Relaxed surfaces of ScZr4Os5 (P4/m)

Miller indices refer to the conventional cell with roughly a = 7.3 Å, c = 3.3 Å. A slab's termination, or an adsorbate's site, needn't be the most stable one. Unless it was free, the lattice is the bulk crystal's, which may come from another functional.

A (310) slab (25 Os, 5 Sc and 20 Zr atoms), relaxed in r2SCAN:
50
Lattice="3.2618 0 0 0 23.0451 0 0 0 24.2538" pbc="T T F"
Zr 0 0.036 7.548
Zr 0 4.522 7.533
Sc 0 9.195 7.514
Zr 0 13.87 7.45
Zr 0 18.469 7.487
Os 1.631 11.655 7.637
Os 1.631 2.275 7.706
Os 1.631 6.768 7.681
Os 1.631 16.166 7.67
Os 1.631 20.757 7.698
Zr 0 6.895 9.792
Os 1.631 9.209 9.804
Zr 0 11.518 9.755
Os 1.631 13.839 9.803
Zr 0 16.164 9.819
Os 1.631 18.452 9.811
Zr 0 20.74 9.849
Os 1.631 0.002 9.863
Sc 0 2.297 9.876
Os 1.631 4.591 9.868
Zr 0 0.012 12.146
Zr 0 4.592 12.145
Os 1.631 6.914 12.127
Zr 0 9.235 12.109
Os 1.631 11.525 12.072
Zr 0 13.815 12.108
Os 1.631 16.12 12.109
Sc 0 18.436 12.127
Os 1.631 20.752 12.144
Os 1.631 2.302 12.182
Os 1.631 4.618 14.45
Os 1.631 9.236 14.386
Sc 0 11.53 14.377
Os 1.631 13.825 14.391
Zr 0 16.132 14.405
Os 1.631 18.42 14.443
Zr 0 20.708 14.435
Zr 0 2.309 14.499
Zr 0 6.932 14.462
Os 1.631 23.033 14.45
Os 1.631 11.552 16.548
Os 1.631 2.172 16.617
Os 1.631 7.059 16.573
Os 1.631 16.115 16.556
Os 1.631 20.706 16.584
Sc 0 4.632 16.74
Zr 0 9.305 16.721
Zr 0 13.791 16.706
Zr 0 18.404 16.767
Zr 0 23.002 16.804

A (121) slab (25 Os, 5 Sc and 20 Zr atoms), relaxed in r2SCAN:
50
Lattice="7.9842 0 0 2.6651 9.4108 0 0 0 24.2577" pbc="T T F"
Sc 0.024 0.037 7.528
Zr 5.329 1.885 7.515
Zr 2.651 3.738 7.512
Zr 7.985 5.644 7.474
Zr 5.318 7.53 7.514
Os 2.717 0.968 7.669
Os 8.007 2.883 7.67
Os 5.329 4.715 7.685
Os 2.639 6.535 7.677
Os 7.936 8.434 7.675
Zr 3.977 0.014 9.82
Os 6.643 0.949 9.837
Sc 1.338 1.89 9.831
Os 4.003 2.82 9.823
Zr 6.675 3.757 9.817
Os 9.311 4.712 9.829
Zr 3.982 5.632 9.831
Os 6.655 6.592 9.832
Zr 9.327 7.539 9.794
Os 4.008 8.463 9.836
Zr 0.011 0.017 12.113
Os 2.667 0.933 12.137
Zr 5.306 1.899 12.13
Os 7.977 2.824 12.136
Sc 2.665 3.767 12.129
Os 5.337 4.711 12.121
Zr 8.009 5.636 12.128
Os 2.663 6.602 12.12
Zr 5.319 7.518 12.145
Os 7.99 8.473 12.129
Os 6.66 0.943 14.426
Zr 1.348 1.902 14.427
Os 4.003 2.823 14.429
Zr 6.639 3.778 14.44
Os 9.312 4.715 14.435
Sc 3.992 5.645 14.427
Os 6.671 6.586 14.421
Zr 9.337 7.521 14.438
Os 3.987 8.483 14.421
Zr 6.653 9.407 14.464
Os 2.691 1 16.58
Os 7.985 2.82 16.573
Os 5.307 4.652 16.588
Os 2.613 6.567 16.588
Os 8.044 8.511 16.583
Zr 0.012 0.005 16.744
Zr 2.68 3.797 16.745
Zr 7.986 5.65 16.743
Sc 5.306 7.498 16.729
Zr 5.329 1.89 16.784

A (100) slab (20 Os, 4 Sc and 16 Zr atoms), relaxed in r2SCAN:
40
Lattice="3.2618 0 0 0 14.575 0 0 0 29.575" pbc="T T F"
Sc 0 0.25 7.595
Os 1.631 2.211 8.444
Os 1.631 9.579 8.476
Zr 0 4.403 8.912
Zr 0 11.626 8.905
Os 1.631 13.828 9.629
Os 1.631 6.401 9.79
Zr 0 8.682 10.349
Zr 0 1.467 10.456
Os 1.631 10.938 11.123
Os 1.631 3.658 11.181
Zr 0 5.841 11.901
Zr 0 13.114 11.86
Os 1.631 0.715 12.61
Os 1.631 8.035 12.608
Zr 0 10.177 13.328
Zr 0 2.897 13.358
Os 1.631 12.365 14.034
Os 1.631 5.094 14.071
Sc 0 7.303 14.795
Sc 0 14.56 14.78
Os 1.631 2.193 15.504
Os 1.631 9.498 15.541
Zr 0 4.39 16.217
Zr 0 11.685 16.247
Os 1.631 6.572 16.965
Os 1.631 13.827 16.967
Zr 0 1.447 17.674
Zr 0 8.749 17.715
Os 1.631 3.629 18.394
Os 1.631 10.924 18.452
Zr 0 5.82 19.119
Zr 0 13.181 19.226
Os 1.631 0.887 19.785
Os 1.631 8.035 19.946
Zr 0 2.885 20.663
Zr 0 10.236 20.67
Os 1.631 5.077 21.131
Os 1.631 12.283 21.099
Sc 0 7.037 21.98

A (210) slab (40 Os, 8 Sc and 32 Zr atoms), relaxed in r2SCAN:
80
Lattice="3.2618 0 0 0 32.5907 0 0 0 28.0363" pbc="T T F"
Sc 0 32.301 7.525
Os 1.631 13.692 8.03
Os 1.631 30.19 8.023
Zr 0 11.614 8.212
Zr 0 27.899 8.182
Os 1.631 9.383 8.679
Os 1.631 25.722 8.674
Zr 0 7.214 8.803
Zr 0 23.485 8.847
Zr 0 2.699 9.332
Os 1.631 4.965 9.268
Os 1.631 21.235 9.341
Zr 0 18.951 9.421
Os 1.631 0.373 9.66
Os 1.631 16.791 9.891
Zr 0 14.395 9.998
Zr 0 30.596 10.103
Os 1.631 12.059 10.47
Os 1.631 28.312 10.467
Sc 0 9.775 10.821
Sc 0 26.04 10.816
Os 1.631 7.5 11.131
Os 1.631 23.777 11.151
Zr 0 5.223 11.414
Zr 0 21.493 11.48
Os 1.631 2.916 11.629
Os 1.631 19.237 11.766
Zr 0 0.687 11.977
Zr 0 16.982 12.054
Os 1.631 14.669 12.377
Os 1.631 30.965 12.369
Zr 0 12.383 12.685
Zr 0 28.649 12.702
Os 1.631 10.109 13.085
Os 1.631 26.388 13.094
Zr 0 7.827 13.38
Zr 0 24.109 13.403
Os 1.631 5.545 13.689
Os 1.631 21.848 13.783
Sc 0 3.261 13.975
Sc 0 19.553 14.062
Os 1.631 0.965 14.253
Os 1.631 17.269 14.347
Zr 0 31.295 14.633
Zr 0 14.986 14.657
Os 1.631 29.016 14.943
Os 1.631 12.704 14.951
Zr 0 26.756 15.334
Zr 0 10.43 15.351
Os 1.631 8.145 15.659
Os 1.631 24.44 15.668
Zr 0 5.831 15.983
Zr 0 22.127 16.059
Os 1.631 3.576 16.271
Os 1.631 19.897 16.408
Zr 0 1.32 16.556
Zr 0 17.591 16.622
Os 1.631 15.313 16.905
Os 1.631 31.627 16.885
Sc 0 13.039 17.215
Sc 0 29.364 17.22
Os 1.631 10.755 17.566
Os 1.631 27.092 17.569
Zr 0 24.808 17.934
Zr 0 8.418 18.038
Os 1.631 6.022 18.146
Os 1.631 22.441 18.376
Zr 0 3.862 18.615
Os 1.631 1.578 18.695
Zr 0 20.115 18.704
Os 1.631 17.848 18.768
Zr 0 15.599 19.233
Zr 0 31.919 19.189
Os 1.631 13.431 19.358
Os 1.631 29.683 19.362
Zr 0 11.199 19.824
Zr 0 27.505 19.855
Os 1.631 9.122 20.007
Os 1.631 25.214 20.013
Sc 0 23.103 20.511

A (501) slab (40 Os, 8 Sc and 32 Zr atoms), relaxed in r2SCAN:
80
Lattice="7.2875 0 0 0 17.8631 0 0 0 24.3561" pbc="T T F"
Zr 2.923 2.408 7.575
Sc 0.009 6.038 7.587
Zr 4.478 9.578 7.592
Zr 1.489 13.108 7.633
Zr 5.883 16.682 7.589
Os 0.682 0.525 7.792
Os 4.979 4.104 7.763
Os 2.321 7.849 7.802
Os 6.502 11.284 7.827
Os 3.602 14.843 7.81
Os 3.725 0.066 8.846
Zr 5.867 1.821 8.752
Zr 2.929 5.424 8.769
Zr 4.433 12.532 8.817
Os 6.645 14.344 8.845
Zr 1.494 16.087 8.819
Os 0.813 3.628 8.851
Os 5.146 7.217 8.87
Sc 0.064 8.988 8.852
Os 2.274 10.793 8.862
Zr 5.821 4.772 10.142
Zr 1.434 1.174 10.198
Os 3.619 2.97 10.167
Os 0.72 6.562 10.18
Zr 2.915 8.358 10.204
Os 5.109 10.12 10.219
Sc 7.284 11.915 10.23
Os 2.182 13.683 10.204
Zr 4.387 15.464 10.207
Os 6.54 17.253 10.173
Zr 4.397 0.6 11.479
Os 6.543 2.387 11.463
Zr 1.451 4.172 11.477
Os 3.631 5.949 11.478
Zr 5.851 7.758 11.48
Os 0.736 9.527 11.549
Zr 2.91 11.334 11.495
Os 5.081 13.097 11.525
Sc 0.009 14.895 11.499
Os 2.191 16.668 11.493
Os 2.206 1.798 12.831
Os 6.552 5.368 12.807
Sc 7.278 0 12.857
Zr 4.378 3.561 12.861
Zr 1.437 7.137 12.876
Os 3.656 8.946 12.878
Zr 5.837 10.723 12.879
Os 0.744 12.509 12.893
Zr 2.89 14.295 12.877
Os 5.096 16.09 12.863
Sc 0.003 2.98 14.126
Os 2.179 4.775 14.137
Zr 2.901 17.294 14.15
Os 5.105 1.212 14.152
Zr 4.372 6.537 14.152
Os 6.568 8.333 14.177
Zr 1.466 10.123 14.214
Os 3.668 11.925 14.189
Zr 5.853 13.721 14.159
Os 0.748 15.505 14.183
Os 0.643 0.551 15.512
Zr 2.855 2.363 15.539
Os 5.013 4.102 15.494
Sc 7.224 5.907 15.504
Os 2.142 7.678 15.486
Os 6.475 11.267 15.505
Os 3.562 14.829 15.51
Zr 5.793 16.671 15.537
Zr 4.358 9.471 15.587
Zr 1.421 13.074 15.604
Os 3.686 0.052 16.546
Os 0.786 3.611 16.529
Os 4.966 7.046 16.554
Os 2.309 10.791 16.593
Os 6.606 14.37 16.564
Zr 5.799 1.787 16.723
Zr 2.81 5.317 16.764
Sc 7.278 8.857 16.769
Zr 4.364 12.487 16.781
Zr 1.405 16.076 16.768

A (312) slab (40 Os, 8 Sc and 32 Zr atoms), relaxed in r2SCAN:
80
Lattice="10.8099 0 0 1.9684 12.0374 0 0 0 24.3394" pbc="T T F"
Zr 5.907 0.882 7.597
Zr 2.041 3.263 7.595
Zr 8.863 5.653 7.57
Zr 4.941 8.064 7.572
Sc 11.792 10.432 7.597
Os 0.535 0.86 7.799
Os 7.37 3.154 7.796
Os 3.418 5.583 7.792
Os 10.241 7.904 7.758
Os 6.329 10.371 7.797
Zr 8.884 1.234 8.777
Os 3.484 1.262 8.844
Sc 4.942 3.644 8.837
Os 10.378 3.692 8.84
Zr 1.01 6.077 8.772
Os 6.441 6.116 8.844
Os 2.538 8.486 8.847
Zr 7.909 8.478 8.785
Zr 3.931 10.877 8.783
Os 9.351 10.946 8.847
Zr 1.006 1.603 10.201
Os 6.377 1.591 10.181
Os 2.451 3.998 10.183
Zr 7.844 4.002 10.179
Zr 3.932 6.395 10.182
Os 9.326 6.399 10.166
Os 5.395 8.809 10.184
Sc 10.8 8.809 10.175
Zr 6.861 11.243 10.192
Os 12.28 11.228 10.187
Sc 3.932 2.006 11.501
Os 9.328 1.993 11.486
Os 5.403 4.412 11.515
Zr 10.813 4.44 11.476
Os 1.483 6.8 11.481
Zr 6.904 6.833 11.484
Zr 2.931 9.231 11.469
Os 8.333 9.227 11.488
Os 4.413 11.614 11.494
Zr 9.837 11.62 11.458
Os 8.351 4.807 12.825
Sc 9.822 7.212 12.839
Os 11.309 9.642 12.845
Os 1.461 2.419 12.858
Zr 6.85 2.386 12.855
Zr 2.941 4.779 12.863
Os 4.426 7.226 12.854
Zr 5.886 9.636 12.881
Zr 1.982 12.026 12.871
Os 7.39 12.029 12.851
Zr 1.939 7.616 14.138
Zr 8.862 10.013 14.147
Sc 2.954 0.41 14.164
Os 8.359 0.41 14.155
Os 4.429 2.82 14.173
Zr 9.822 2.824 14.157
Zr 5.91 5.217 14.16
Os 11.303 5.22 14.156
Os 7.378 7.627 14.158
Os 3.442 10.028 14.152
Os 0.407 0.733 15.493
Os 7.314 3.103 15.496
Os 3.376 5.527 15.5
Sc 8.812 5.574 15.503
Os 10.27 7.957 15.495
Os 6.371 10.31 15.492
Zr 5.845 0.741 15.555
Zr 1.934 3.142 15.567
Zr 4.87 7.985 15.563
Zr 11.792 10.379 15.557
Os 10.336 3.636 16.547
Os 6.384 6.065 16.543
Os 2.409 8.359 16.54
Os 9.394 10.886 16.542
Os 3.513 1.315 16.581
Zr 11.713 5.956 16.744
Zr 7.847 8.337 16.742
Sc 3.931 10.824 16.743
Zr 8.814 1.154 16.768
Zr 4.892 3.566 16.77

A (111) slab (40 Os, 8 Sc and 32 Zr atoms), relaxed in r2SCAN:
80
Lattice="7.9842 0 0 -2.6651 15.7444 0 0 0 26.0243" pbc="T T F"
Sc 7.858 0.197 7.691
Os 6.438 2.596 8.052
Os 5.127 10.432 8.058
Zr 3.985 12.814 8.092
Zr 5.331 4.99 8.155
Os 2.728 15.277 8.482
Zr 3.973 2.003 8.556
Os 3.887 7.415 8.58
Zr 2.646 9.886 8.596
Os 2.777 4.488 9.039
Os 1.478 12.358 9.011
Zr 1.312 6.943 9.088
Zr 0.052 14.817 9.134
Os 1.382 1.495 9.467
Os 0.113 9.361 9.52
Zr 0.056 3.978 9.62
Zr -1.282 11.854 9.602
Os 5.371 14.362 9.935
Os 6.687 6.436 9.989
Sc 5.345 8.986 10.248
Sc 6.622 1.157 10.329
Os 4.01 11.49 10.547
Os 5.321 3.608 10.56
Zr 3.99 6.099 10.843
Zr 2.69 13.964 10.827
Os 3.963 0.665 11.075
Os 2.652 8.548 11.093
Zr 2.683 3.136 11.369
Zr 1.352 11.007 11.354
Os 1.323 5.636 11.62
Os -0.004 13.514 11.608
Zr 1.309 0.233 11.897
Zr -0.013 8.099 11.875
Os 0.021 2.729 12.188
Os -1.315 10.61 12.168
Zr 6.659 5.151 12.438
Zr 5.335 13.02 12.442
Os 5.329 7.655 12.749
Os 3.994 15.511 12.753
Sc 5.311 2.256 13.041
Sc 3.995 10.12 12.983
Os 3.976 4.721 13.275
Os 2.647 12.609 13.271
Zr 2.647 7.224 13.587
Zr 1.306 15.101 13.582
Os 1.301 9.647 13.836
Os 2.637 1.766 13.856
Zr 1.334 4.277 14.149
Zr 0.013 12.143 14.127
Os -0.002 6.74 14.404
Os -1.34 14.606 14.416
Zr -0.031 1.369 14.67
Zr -1.362 9.24 14.656
Os 6.654 3.828 14.931
Os 5.342 11.711 14.949
Zr 5.316 6.277 15.182
Zr 3.95 14.156 15.197
Os 5.296 0.886 15.477
Os 3.984 8.767 15.464
Sc 2.684 11.219 15.695
Sc 3.961 3.39 15.776
Os 2.619 5.939 16.035
Os 1.27 13.758 16.09
Zr 2.603 0.522 16.422
Zr 1.265 8.398 16.404
Os 1.209 3.015 16.504
Os -0.06 10.881 16.557
Zr 0.01 5.433 16.936
Zr -1.396 13.303 16.891
Os 7.827 0.018 17.014
Os 6.529 7.888 16.985
Zr 6.659 2.49 17.428
Os 5.418 4.961 17.444
Zr 5.333 10.373 17.468
Os 3.913 12.843 17.543
Zr 3.975 7.386 17.869
Zr 2.655 15.306 17.932
Os 4.178 1.944 17.967
Os 2.868 9.78 17.972
Sc 1.448 12.179 18.333
